Relaxed structures: Pbcn W2C(101) on F-43m BAs(111)A

2 cells of W2C(101) on 8 of BAs(111)A, with [10-1] along [10-1]; the film is strained by −3.4% and −3.5% in the plane and +3.3% along its normal. The learned potential PET-MAD placed the film on the substrate, for up to three pairs of terminations. DFT then relaxed up to 6 Å on each side of the interface, with the rest of the substrate held and the rest of the film rigid, and the same atoms of each slab alone.

The interface (64 As, 64 B, 28 C and 56 W atoms), relaxed in r2SCAN+rVV10:
212
Lattice="6.7606 0 0 0 11.7097 0 0 0 48" pbc="T T F"
B 6.76 1.955 7.05
B 3.38 7.81 7.05
As 3.384 3.907 7.518
As 0.004 9.762 7.518
As 1.657 1.001 7.804
As 5.11 0.999 7.799
As 0.003 3.866 7.806
As 1.73 6.854 7.799
As 5.038 6.856 7.804
As 3.383 9.721 7.806
B 3.383 2.045 8.401
B 1.773 4.835 8.4
B 4.994 4.836 8.401
B 0.003 7.9 8.401
B 1.613 10.69 8.401
B 5.154 10.69 8.4
B 0.006 1.957 8.803
B 3.386 7.812 8.803
As 3.384 1.963 10.532
As 1.699 4.877 10.532
As 5.066 4.878 10.533
As 0.004 7.818 10.532
As 1.685 10.733 10.533
As 5.08 10.732 10.532
As 0.002 1.953 10.742
As 3.382 7.808 10.742
B 3.382 0.001 11.234
B 0.002 5.855 11.234
B 1.716 2.942 11.279
B 5.048 2.944 11.28
B 3.382 5.826 11.28
B 1.667 8.799 11.28
B 5.096 8.797 11.279
B 0.002 11.681 11.28
As 0 0 13.337
As 3.38 0 13.337
As 1.69 2.927 13.337
As 5.07 2.927 13.337
As 0 5.855 13.337
As 3.38 5.855 13.337
As 1.69 8.782 13.337
As 5.07 8.782 13.337
B 1.69 0.976 14.027
B 5.07 0.976 14.027
B 0 3.903 14.027
B 3.38 3.903 14.027
B 1.69 6.831 14.027
B 5.07 6.831 14.027
B 0 9.758 14.027
B 3.38 9.758 14.027
As 1.69 0.976 16.097
As 5.07 0.976 16.097
As 0 3.903 16.097
As 3.38 3.903 16.097
As 1.69 6.831 16.097
As 5.07 6.831 16.097
As 0 9.758 16.097
As 3.38 9.758 16.097
B 0 1.952 16.787
B 3.38 1.952 16.787
B 1.69 4.879 16.787
B 5.07 4.879 16.787
B 0 7.807 16.787
B 3.38 7.807 16.787
B 1.69 10.734 16.787
B 5.07 10.734 16.787
As 0 1.952 18.857
As 3.38 1.952 18.857
As 1.69 4.879 18.857
As 5.07 4.879 18.857
As 0 7.807 18.857
As 3.38 7.807 18.857
As 1.69 10.734 18.857
As 5.07 10.734 18.857
B 0 0 19.547
B 3.38 0 19.547
B 1.69 2.927 19.547
B 5.07 2.927 19.547
B 0 5.855 19.547
B 3.38 5.855 19.547
B 1.69 8.782 19.547
B 5.07 8.782 19.547
As 0 0 21.617
As 3.38 0 21.617
As 1.69 2.927 21.617
As 5.07 2.927 21.617
As 0 5.855 21.617
As 3.38 5.855 21.617
As 1.69 8.782 21.617
As 5.07 8.782 21.617
B 1.69 0.976 22.307
B 5.07 0.976 22.307
B 0 3.903 22.307
B 3.38 3.903 22.307
B 1.69 6.831 22.307
B 5.07 6.831 22.307
B 0 9.758 22.307
B 3.38 9.758 22.307
As 5.071 0.969 24.335
As 1.675 0.963 24.382
As 3.389 3.922 24.383
As 1.723 6.816 24.419
As 5.069 6.828 24.378
As 0.006 9.735 24.35
As 3.393 9.77 24.353
As 0.014 3.902 24.46
B 3.384 1.964 24.978
B 0.026 7.781 25
B 1.677 10.707 25.03
B 5.094 10.723 25.036
B 6.739 1.911 25.082
B 5.065 4.893 25.115
B 3.398 7.855 25.093
B 1.736 4.868 25.198
As 3.371 2.016 27.017
As 6.426 7.727 26.981
As 6.548 1.557 27.125
As 1.819 10.421 27.067
As 5.19 11.108 27.123
As 5.151 4.781 27.208
As 3.256 8.307 27.168
As 1.786 4.936 27.397
B 3.351 0.03 27.645
B 5.141 2.869 27.855
B 6.714 5.866 27.931
B 0.282 9.21 28.194
W 1.74 1.216 28.724
W 1.59 7.245 28.716
B 5.61 10.058 28.917
B 1.676 3.482 29.069
W 3.78 5.357 29.399
W 3.816 8.583 29.731
W 3.761 2.656 29.771
C 5.067 7.068 29.909
W 3.85 11.401 29.863
C 5.182 1.232 29.996
C 1.895 5.796 30.104
C 1.785 11.387 30.055
W 6.617 2.717 30.259
W 6.492 5.701 30.298
W 6.548 8.621 30.337
W 6.556 11.55 30.49
W 1.992 4.232 31.383
W 1.926 1.254 31.573
W 1.822 7.201 31.565
W 2.012 10.109 31.621
C 6.715 4.191 31.747
C 3.342 2.714 31.836
C 3.338 8.525 31.802
C 6.727 10.002 31.873
W 4.778 1.249 32.14
W 4.69 4.247 32.065
W 4.79 7.088 32.062
W 4.693 10.021 32.201
W 0.051 2.723 33.287
W 0.177 5.571 33.335
W 0.067 8.537 33.333
W 0.16 11.477 33.357
C 4.912 5.63 33.605
C 4.884 11.493 33.644
C 1.507 1.303 33.659
C 1.516 7.121 33.667
W 2.963 2.725 33.916
W 2.885 5.599 33.898
W 2.965 8.544 33.942
W 2.855 11.461 33.909
W 5.019 1.245 35.117
W 5.103 4.191 35.14
W 5.019 7.1 35.117
W 5.103 10.046 35.14
C 6.446 2.678 35.431
C 3.078 4.19 35.427
C 6.446 8.533 35.431
C 3.078 10.044 35.427
W 1.122 1.249 35.733
W 1.046 4.198 35.699
W 1.122 7.104 35.733
W 1.046 10.052 35.699
W 3.175 2.7 36.911
W 3.275 5.606 36.94
W 3.175 8.555 36.911
W 3.275 11.46 36.94
C 4.612 1.285 37.246
C 1.258 5.644 37.244
C 4.612 7.14 37.246
C 1.258 11.499 37.244
W 6.041 2.734 37.525
W 5.996 5.643 37.478
W 6.041 8.588 37.525
W 5.996 11.498 37.478
W 1.396 1.273 38.801
W 1.472 4.206 38.781
W 1.396 7.128 38.801
W 1.472 10.061 38.781
C 6.188 4.196 38.998
C 6.188 10.051 38.998
C 2.804 2.694 39.137
C 2.804 8.549 39.137
W 4.155 4.184 39.207
W 4.155 10.039 39.207
W 4.238 1.269 39.346
W 4.238 7.124 39.346
W 6.415 2.561 40.313
W 6.415 8.416 40.313
W 6.22 5.626 40.457
W 6.22 11.48 40.457
W 2.283 5.609 40.835
W 2.283 11.463 40.835
C 4.279 5.518 40.893
C 4.279 11.373 40.893
C 0.912 1.184 41.036
C 0.912 7.039 41.036

The strained slab of Pbcn W2C(101) alone (28 C and 56 W atoms), relaxed in r2SCAN+rVV10:
84
Lattice="6.7606 0 0 0 11.7097 0 0 0 25.6" pbc="T T F"
W 1.784 1.345 6.794
W 1.784 7.2 6.794
C 5.331 0.995 7.329
C 5.331 6.85 7.329
W 3.926 2.449 7.636
C 1.842 5.369 7.633
W 3.926 8.304 7.636
C 1.842 11.224 7.633
W 3.93 5.334 7.687
W 3.93 11.189 7.687
W 6.656 2.345 8.286
W 6.612 5.497 8.27
W 6.656 8.199 8.285
W 6.612 11.351 8.27
W 2.036 1.049 9.334
W 2.075 4.039 9.292
W 2.036 6.904 9.334
W 2.075 9.894 9.292
C 0.047 3.941 9.648
C 0.047 9.796 9.648
C 3.446 2.513 9.655
C 3.446 8.368 9.655
W 4.762 4.051 9.919
W 4.762 9.906 9.919
W 4.903 1.076 9.993
W 4.903 6.931 9.993
W 0.162 2.506 11.141
W 0.162 8.361 11.141
W 0.249 5.392 11.152
W 0.249 11.247 11.152
C 1.596 1.064 11.463
C 4.983 5.428 11.459
C 1.596 6.919 11.463
C 4.983 11.283 11.459
W 2.944 5.381 11.73
W 2.944 11.236 11.73
W 3.035 2.5 11.753
W 3.035 8.355 11.753
W 5.109 1.036 12.946
W 5.109 6.891 12.946
W 5.192 3.982 12.969
W 5.192 9.837 12.969
C 6.535 2.468 13.26
C 3.167 3.98 13.257
C 6.535 8.323 13.26
C 3.167 9.835 13.257
W 1.136 3.988 13.529
W 1.136 9.843 13.529
W 1.212 1.04 13.563
W 1.212 6.895 13.563
W 3.264 2.491 14.74
W 3.264 8.346 14.74
W 3.364 5.396 14.77
W 3.364 11.251 14.77
C 4.701 1.075 15.075
C 1.347 5.435 15.073
C 4.701 6.93 15.075
C 1.347 11.29 15.073
W 6.085 5.434 15.307
W 6.085 11.289 15.307
W 6.13 2.524 15.354
W 6.13 8.379 15.354
W 1.486 1.064 16.63
W 1.562 3.997 16.611
W 1.486 6.919 16.63
W 1.562 9.852 16.611
C 6.277 3.987 16.827
C 6.277 9.842 16.827
C 2.893 2.485 16.966
W 4.244 3.974 17.036
C 2.893 8.34 16.966
W 4.244 9.829 17.036
W 4.328 1.059 17.175
W 4.328 6.914 17.175
W 6.504 2.352 18.143
W 6.504 8.207 18.143
W 6.309 5.416 18.286
W 6.309 11.271 18.286
C 4.369 5.309 18.723
W 2.372 5.399 18.665
C 4.369 11.163 18.723
W 2.372 11.254 18.665
C 1.002 0.975 18.865
C 1.002 6.829 18.865

The interface (64 As, 64 B, 28 C and 56 W atoms), relaxed in r2SCAN+rVV10:
212
Lattice="6.7606 0 0 0 11.7097 0 0 0 48" pbc="T T F"
B 6.76 1.955 7.184
B 3.38 7.81 7.184
As 3.384 3.907 7.653
As 0.004 9.762 7.653
As 1.657 1.001 7.939
As 5.11 0.999 7.933
As 0.003 3.866 7.941
As 1.73 6.854 7.933
As 5.038 6.856 7.939
As 3.383 9.721 7.941
B 3.383 2.045 8.535
B 1.773 4.835 8.534
B 4.994 4.836 8.535
B 0.003 7.9 8.535
B 1.613 10.69 8.535
B 5.154 10.69 8.534
B 0.006 1.957 8.938
B 3.386 7.812 8.938
As 3.384 1.963 10.666
As 1.699 4.877 10.667
As 5.066 4.878 10.667
As 0.004 7.818 10.666
As 1.685 10.733 10.667
As 5.08 10.732 10.667
As 0.002 1.953 10.876
As 3.382 7.808 10.876
B 3.382 0.001 11.368
B 1.716 2.942 11.414
B 5.048 2.944 11.414
B 3.382 5.826 11.414
B 0.002 5.855 11.368
B 1.667 8.799 11.414
B 5.096 8.797 11.414
B 0.002 11.681 11.414
As 0 0 13.471
As 3.38 0 13.471
As 1.69 2.927 13.471
As 5.07 2.927 13.471
As 0 5.855 13.471
As 3.38 5.855 13.471
As 1.69 8.782 13.471
As 5.07 8.782 13.471
B 1.69 0.976 14.161
B 5.07 0.976 14.161
B 0 3.903 14.161
B 3.38 3.903 14.161
B 1.69 6.831 14.161
B 5.07 6.831 14.161
B 0 9.758 14.161
B 3.38 9.758 14.161
As 1.69 0.976 16.231
As 5.07 0.976 16.231
As 0 3.903 16.231
As 3.38 3.903 16.231
As 1.69 6.831 16.231
As 5.07 6.831 16.231
As 0 9.758 16.231
As 3.38 9.758 16.231
B 0 1.952 16.921
B 3.38 1.952 16.921
B 1.69 4.879 16.921
B 5.07 4.879 16.921
B 0 7.807 16.921
B 3.38 7.807 16.921
B 1.69 10.734 16.921
B 5.07 10.734 16.921
As 0 1.952 18.991
As 3.38 1.952 18.991
As 1.69 4.879 18.991
As 5.07 4.879 18.991
As 0 7.807 18.991
As 3.38 7.807 18.991
As 1.69 10.734 18.991
As 5.07 10.734 18.991
B 0 0 19.681
B 3.38 0 19.681
B 1.69 2.927 19.681
B 5.07 2.927 19.681
B 0 5.855 19.681
B 3.38 5.855 19.681
B 1.69 8.782 19.681
B 5.07 8.782 19.681
As 0 0 21.751
As 3.38 0 21.751
As 1.69 2.927 21.751
As 5.07 2.927 21.751
As 0 5.855 21.751
As 3.38 5.855 21.751
As 1.69 8.782 21.751
As 5.07 8.782 21.751
B 1.69 0.976 22.441
B 5.07 0.976 22.441
B 0 3.903 22.441
B 3.38 3.903 22.441
B 1.69 6.831 22.441
B 5.07 6.831 22.441
B 0 9.758 22.441
B 3.38 9.758 22.441
As 1.69 0.97 24.511
As 5.083 0.983 24.497
As 3.393 3.94 24.466
As 1.69 6.815 24.516
As 5.072 6.824 24.505
As 6.733 9.759 24.498
As 0.016 3.899 24.563
As 3.355 9.759 24.563
B 3.396 2.01 25.081
B 0.011 1.919 25.23
B 1.738 4.871 25.239
B 5.061 4.887 25.199
B 3.378 7.785 25.209
B 6.757 7.812 25.165
B 1.626 10.728 25.221
B 5.057 10.76 25.205
As 3.459 1.924 27.099
As 0.033 7.671 27.219
As 1.762 4.813 27.329
As 5.106 4.817 27.28
As 3.421 7.574 27.301
As 1.596 10.661 27.325
As 5.142 10.662 27.312
As 0.077 1.745 27.357
B 3.295 0.008 27.535
B 5.216 2.917 27.908
B 0.066 5.729 27.853
B 5.105 8.751 27.904
B 1.72 2.872 27.983
B 1.705 8.706 28.006
W 3.488 5.675 29.205
W 6.712 11.505 29.266
W 3.705 11.357 29.542
W 3.676 2.679 29.626
C 1.635 2.785 29.581
C 1.537 8.662 29.606
C 4.99 6.987 29.742
W 3.576 8.541 29.675
C 5.116 1.024 29.775
W 6.392 2.651 30.018
W 6.437 5.647 30.038
W 6.286 8.654 29.96
W 1.776 1.204 31.113
W 1.656 7.08 31.115
W 1.832 4.104 31.215
W 1.744 10.031 31.227
C 6.469 10.137 31.338
C 3.134 5.654 31.386
C 6.553 4.135 31.464
C 3.173 11.486 31.596
W 4.527 4.122 31.708
W 4.613 1.195 31.835
W 4.592 7.034 31.817
W 4.503 9.919 31.818
W 6.646 11.452 32.947
W 6.757 2.701 32.973
W 6.676 5.584 32.994
W 0.012 8.6 32.976
C 1.337 1.183 33.233
C 1.331 7.043 33.239
C 4.727 2.717 33.274
C 4.734 8.525 33.301
W 2.694 2.713 33.538
W 2.785 5.615 33.552
W 2.684 8.555 33.582
W 2.779 11.489 33.635
W 4.854 1.216 34.763
W 4.937 4.125 34.785
W 4.854 7.071 34.763
W 4.937 9.98 34.785
C 2.913 4.127 35.073
C 6.28 5.639 35.076
C 2.913 9.982 35.073
C 6.28 11.493 35.076
W 0.881 4.119 35.345
W 0.881 9.974 35.345
W 0.957 1.212 35.379
W 0.957 7.067 35.379
W 3.11 2.705 36.594
W 3.018 5.605 36.563
W 3.11 8.56 36.594
W 3.018 11.46 36.563
C 4.446 1.18 36.907
C 1.084 2.678 36.858
C 4.446 7.035 36.907
C 1.084 8.533 36.858
W 5.816 2.691 37.132
W 5.816 8.546 37.132
W 5.882 5.601 37.178
W 5.882 11.456 37.178
W 1.161 1.219 38.389
W 1.281 4.093 38.403
W 1.161 7.074 38.389
W 1.281 9.948 38.403
C 6.022 4.115 38.671
C 2.633 5.651 38.651
C 6.022 9.97 38.671
C 2.633 11.506 38.651
W 4.012 4.128 38.911
W 4.012 9.983 38.911
W 4.096 1.212 39.054
W 4.096 7.067 39.054
W 6.253 5.722 40.002
W 6.253 11.577 40.002
W 6.117 2.61 40.111
W 6.117 8.464 40.111
C 4.181 2.74 40.607
W 2.213 2.85 40.593
W 2.124 5.615 40.608
C 4.181 8.595 40.607
W 2.213 8.705 40.593
W 2.124 11.47 40.608
C 0.798 1.306 40.821
C 0.798 7.161 40.821

The strained slab of Pbcn W2C(101) alone (28 C and 56 W atoms), relaxed in r2SCAN+rVV10:
84
Lattice="6.7606 0 0 0 11.7097 0 0 0 25.6" pbc="T T F"
C 4.932 1.299 6.923
C 4.932 7.154 6.923
C 1.492 2.763 7.275
W 3.48 2.765 7.326
W 3.654 5.591 7.296
C 1.492 8.618 7.275
W 3.48 8.62 7.326
W 3.654 11.445 7.296
W 6.321 2.624 7.751
W 6.321 8.479 7.751
W 6.233 5.771 7.926
W 6.233 11.626 7.926
W 1.631 1.184 8.83
W 1.63 7.039 8.83
W 1.681 4.104 8.956
W 1.681 9.958 8.956
C 6.429 4.128 9.204
C 3.067 5.624 9.237
C 6.429 9.983 9.204
C 3.067 11.479 9.236
W 4.537 1.2 9.483
W 4.415 4.069 9.467
W 4.537 7.055 9.483
W 4.415 9.924 9.467
W 6.625 2.698 10.721
W 6.564 5.601 10.713
W 6.625 8.553 10.721
W 6.564 11.456 10.713
C 1.239 1.188 10.959
C 4.593 2.674 11.002
C 1.239 7.042 10.959
C 4.593 8.529 11.002
W 2.56 2.72 11.294
W 2.668 5.608 11.309
W 2.56 8.575 11.294
W 2.668 11.463 11.309
W 4.736 1.209 12.491
W 4.819 4.118 12.514
W 4.736 7.064 12.491
W 4.819 9.973 12.514
C 2.795 4.12 12.801
C 6.162 5.631 12.804
C 2.795 9.975 12.801
C 6.162 11.486 12.804
W 0.839 1.205 13.107
W 0.763 4.112 13.073
W 0.839 7.06 13.107
W 0.763 9.966 13.073
W 2.993 2.698 14.323
W 2.9 5.598 14.292
W 2.993 8.553 14.323
W 2.9 11.453 14.292
C 4.328 1.173 14.635
C 0.966 2.671 14.586
C 4.328 7.027 14.635
C 0.966 8.526 14.586
W 5.698 2.684 14.861
W 5.764 5.594 14.907
W 5.698 8.539 14.861
W 5.764 11.449 14.907
W 1.043 1.211 16.117
W 1.163 4.086 16.131
W 1.043 7.066 16.117
W 1.163 9.941 16.131
C 5.904 4.108 16.399
C 2.515 5.644 16.38
C 5.904 9.963 16.399
C 2.515 11.499 16.38
W 3.894 4.121 16.639
W 3.894 9.976 16.639
W 3.978 1.205 16.783
W 3.978 7.06 16.783
W 6.135 5.715 17.73
W 6.135 11.569 17.73
W 5.999 2.602 17.839
W 5.999 8.457 17.839
C 4.063 2.733 18.335
W 2.095 2.843 18.322
W 2.006 5.608 18.336
C 4.063 8.588 18.335
W 2.095 8.697 18.322
W 2.006 11.462 18.336
C 0.68 1.299 18.549
C 0.68 7.154 18.549

The interface (64 As, 64 B, 28 C and 56 W atoms), relaxed in r2SCAN+rVV10:
212
Lattice="6.7606 0 0 0 11.7097 0 0 0 48" pbc="T T F"
As 1.729 0.989 6.918
As 5.045 1.001 6.919
As 3.383 3.866 6.919
As 5.11 6.844 6.918
As 1.665 6.856 6.919
As 0.003 9.721 6.919
B 3.382 1.95 7.909
B 0.002 7.805 7.909
B 0.006 1.071 8.09
B 2.452 5.317 8.09
B 4.311 5.318 8.092
B 3.386 6.926 8.09
B 0.931 11.172 8.092
B 5.833 11.172 8.09
As 0.001 1.909 9.979
As 3.379 1.951 9.952
As 1.728 4.901 9.979
As 5.034 4.903 9.979
As 3.381 7.764 9.979
As 6.76 7.806 9.952
As 1.654 10.758 9.979
As 5.109 10.756 9.979
B 3.38 0.003 10.636
B 1.695 2.923 10.637
B 5.065 2.924 10.637
B 0 5.858 10.636
B 1.685 8.778 10.637
B 5.075 8.778 10.637
B 0 0 10.791
B 3.381 5.855 10.791
As 0 0 12.752
As 3.38 0 12.752
As 1.69 2.927 12.752
As 5.07 2.927 12.752
As 0 5.855 12.752
As 3.38 5.855 12.752
As 1.69 8.782 12.752
As 5.07 8.782 12.752
B 1.69 0.976 13.442
B 5.07 0.976 13.442
B 0 3.903 13.442
B 3.38 3.903 13.442
B 1.69 6.831 13.442
B 5.07 6.831 13.442
B 0 9.758 13.442
B 3.38 9.758 13.442
As 1.69 0.976 15.512
As 5.07 0.976 15.512
As 0 3.903 15.512
As 3.38 3.903 15.512
As 1.69 6.831 15.512
As 5.07 6.831 15.512
As 0 9.758 15.512
As 3.38 9.758 15.512
B 0 1.952 16.202
B 3.38 1.952 16.202
B 1.69 4.879 16.202
B 5.07 4.879 16.202
B 0 7.807 16.202
B 3.38 7.807 16.202
B 1.69 10.734 16.202
B 5.07 10.734 16.202
As 0 1.952 18.272
As 3.38 1.952 18.272
As 1.69 4.879 18.272
As 5.07 4.879 18.272
As 0 7.807 18.272
As 3.38 7.807 18.272
As 1.69 10.734 18.272
As 5.07 10.734 18.272
B 0 0 18.962
B 3.38 0 18.962
B 1.69 2.927 18.962
B 5.07 2.927 18.962
B 0 5.855 18.962
B 3.38 5.855 18.962
B 1.69 8.782 18.962
B 5.07 8.782 18.962
As 0 0 21.032
As 3.38 0 21.032
As 1.69 2.927 21.032
As 5.07 2.927 21.032
As 0 5.855 21.032
As 3.38 5.855 21.032
As 1.69 8.782 21.032
As 5.07 8.782 21.032
B 1.69 0.976 21.722
B 5.07 0.976 21.722
B 0 3.903 21.722
B 3.38 3.903 21.722
B 1.69 6.831 21.722
B 5.07 6.831 21.722
B 0 9.758 21.722
B 3.38 9.758 21.722
As 3.402 9.778 23.743
As 1.696 0.989 23.783
As 5.08 0.987 23.794
As 3.356 3.894 23.841
As 6.745 3.941 23.785
As 1.674 6.826 23.825
As 5.081 6.827 23.811
As 0.012 9.729 23.783
B 0.01 2.01 24.425
B 3.385 7.837 24.386
B 1.707 10.727 24.385
B 5.101 10.729 24.424
B 3.383 1.93 24.526
B 5.036 4.873 24.517
B 1.663 4.876 24.557
B 6.756 7.8 24.577
As 3.381 7.854 26.424
As 1.702 10.712 26.439
As 0.032 2.049 26.463
As 5.138 10.716 26.48
As 5.039 4.872 26.647
As 3.396 1.804 26.658
As 1.582 4.874 26.704
As 6.745 7.765 26.751
B 0.06 0.075 26.979
B 3.289 5.923 27.217
B 1.69 8.821 27.222
B 3.42 11.517 27.204
B 5.061 8.825 27.348
B 5.097 2.804 27.403
B 1.721 2.838 27.46
B 6.639 5.824 27.579
W 3.274 9.613 28.722
W 3.473 3.739 28.827
As 0.214 0.63 28.872
As 3.184 6.941 29.055
W 5.392 2.372 29.841
W 5.729 5.544 29.773
W 5.298 8.226 29.872
W 1.674 2.402 29.977
C 0.083 3.743 30.029
C 3.366 11.167 30.047
C 0.073 9.509 30.051
W 5.401 11.014 30.232
C 3.698 5.101 30.266
W 1.504 5.135 30.557
W 1.51 8.168 30.555
W 1.409 10.999 30.626
W 3.567 0.782 31.673
W 3.507 3.634 31.749
W 3.719 6.538 31.722
W 3.521 9.585 31.694
C 1.534 0.918 31.882
C 5.015 2.288 31.969
C 1.675 6.647 31.987
C 4.978 8.141 31.973
W 6.479 3.724 32.219
W 6.38 6.635 32.246
W 6.304 0.747 32.287
W 6.433 9.545 32.302
W 1.704 2.261 33.447
W 1.826 5.208 33.488
W 1.746 8.107 33.476
W 1.8 11.109 33.493
C 3.181 3.68 33.833
C 6.559 5.193 33.754
C 3.149 9.568 33.798
C 6.533 11.046 33.792
W 4.541 5.228 34.047
W 4.64 2.28 34.089
W 4.614 8.138 34.085
W 4.498 11.094 34.066
W 6.759 0.787 35.293
W 6.676 3.733 35.27
W 6.759 6.642 35.293
W 6.676 9.588 35.27
C 4.735 0.788 35.58
C 1.342 2.3 35.583
C 4.735 6.643 35.58
C 1.342 8.155 35.583
W 2.703 0.78 35.852
W 2.779 3.729 35.886
W 2.703 6.635 35.852
W 2.779 9.584 35.886
W 4.832 2.278 37.064
W 4.931 5.227 37.093
W 4.832 8.133 37.064
W 4.931 11.082 37.093
C 6.269 3.693 37.398
C 2.915 5.189 37.397
C 6.269 9.548 37.398
C 2.915 11.044 37.397
W 0.892 5.189 37.63
W 0.892 11.044 37.63
W 0.937 2.244 37.677
W 0.937 8.099 37.677
W 3.129 0.772 38.934
W 3.129 6.627 38.934
W 3.053 3.705 38.954
W 3.053 9.56 38.954
C 1.084 0.782 39.15
C 1.084 6.637 39.15
C 4.46 2.284 39.29
C 4.46 8.139 39.29
W 5.811 0.794 39.359
W 5.811 6.649 39.359
W 5.895 3.709 39.498
W 5.895 9.564 39.498
W 1.311 2.417 40.466
W 1.311 8.272 40.466
W 1.116 5.207 40.609
W 1.116 11.062 40.609
W 3.94 5.224 40.988
C 5.936 5.315 41.046
W 3.94 11.079 40.988
C 5.936 11.17 41.046
C 2.569 3.794 41.188
C 2.569 9.649 41.188
